Relaxed structures: P42/mnm RuO2(101) on Pmc21 InGaN2(110) [wurtzite (10-10)]

3 cells of RuO2(101) on 2 of InGaN2(110), with [10-1] along [001]; the film is strained by +0.5% and +0.1% in the plane and −0.2% along its normal. The learned potential PET-MAD placed the film on the substrate, for up to three pairs of terminations. DFT then relaxed up to 6 Å on each side of the interface, with the rest of the substrate held and the rest of the film rigid, and the same atoms of each slab alone.

The strained slab of P42/mnm RuO2(101) alone (60 O and 30 Ru atoms), relaxed in r2SCAN+rVV10:
90
Lattice="5.4497 0 0 0 13.4711 0 0 0 25.6" pbc="T T F"
O 3.155 1.63 7.027
O 0.43 1.981 7.028
O 3.155 6.121 7.027
O 0.43 6.472 7.027
O 3.155 10.611 7.027
O 0.43 10.962 7.027
Ru 4.649 0.805 7.758
Ru 1.924 2.805 7.757
Ru 4.649 5.296 7.757
Ru 1.924 7.296 7.757
Ru 4.649 9.786 7.757
Ru 1.924 11.786 7.757
O 3.577 3.829 8.489
O 0.852 4.272 8.489
O 3.577 8.319 8.489
O 0.852 8.763 8.489
O 3.577 12.81 8.489
O 0.853 13.254 8.489
O 4.885 1.556 9.508
O 2.16 2.055 9.508
O 4.885 6.047 9.508
O 2.16 6.545 9.508
O 4.885 10.537 9.508
O 2.16 11.035 9.508
Ru 1.034 0.667 10.252
Ru 3.758 2.945 10.252
Ru 1.034 5.157 10.252
Ru 3.758 7.435 10.252
Ru 1.034 9.648 10.252
Ru 3.758 11.925 10.252
O 5.372 3.792 11.035
O 2.648 4.309 11.035
O 5.372 8.283 11.035
O 2.648 8.8 11.035
O 5.372 12.773 11.035
O 2.648 13.29 11.035
O 1.204 1.547 12.031
O 3.929 2.064 12.032
O 1.204 6.037 12.032
O 3.929 6.555 12.032
O 1.204 10.527 12.031
O 3.929 11.045 12.032
Ru 2.82 0.682 12.803
Ru 0.095 2.926 12.801
Ru 2.82 5.173 12.803
Ru 0.095 7.417 12.801
Ru 2.82 9.663 12.803
Ru 0.095 11.907 12.801
O 1.709 3.788 13.572
O 4.421 4.318 13.57
O 1.709 8.278 13.572
O 4.421 8.808 13.57
O 1.709 12.768 13.572
O 4.421 13.298 13.57
O 2.995 1.543 14.569
O 0.273 2.068 14.566
O 2.995 6.034 14.569
O 0.273 6.558 14.566
O 2.995 10.524 14.569
O 0.273 11.049 14.566
Ru 4.603 0.707 15.353
Ru 1.88 2.909 15.352
Ru 4.603 5.198 15.353
Ru 1.88 7.399 15.352
Ru 4.603 9.688 15.353
Ru 1.88 11.889 15.352
O 3.486 3.794 16.098
O 0.761 4.309 16.098
O 3.486 8.284 16.098
O 0.761 8.8 16.098
O 3.486 12.774 16.098
O 0.761 13.29 16.098
O 4.764 1.59 17.118
O 2.04 2.022 17.117
O 4.764 6.08 17.118
O 2.04 6.512 17.117
O 4.764 10.57 17.118
O 2.04 11.003 17.117
Ru 0.953 0.567 17.858
Ru 3.677 3.043 17.854
Ru 0.953 5.057 17.858
Ru 3.677 7.534 17.854
Ru 0.953 9.547 17.858
Ru 3.677 12.024 17.854
O 5.171 3.88 18.584
O 2.447 4.23 18.586
O 5.171 8.37 18.584
O 2.447 8.72 18.586
O 5.171 12.861 18.584
O 2.447 13.21 18.586
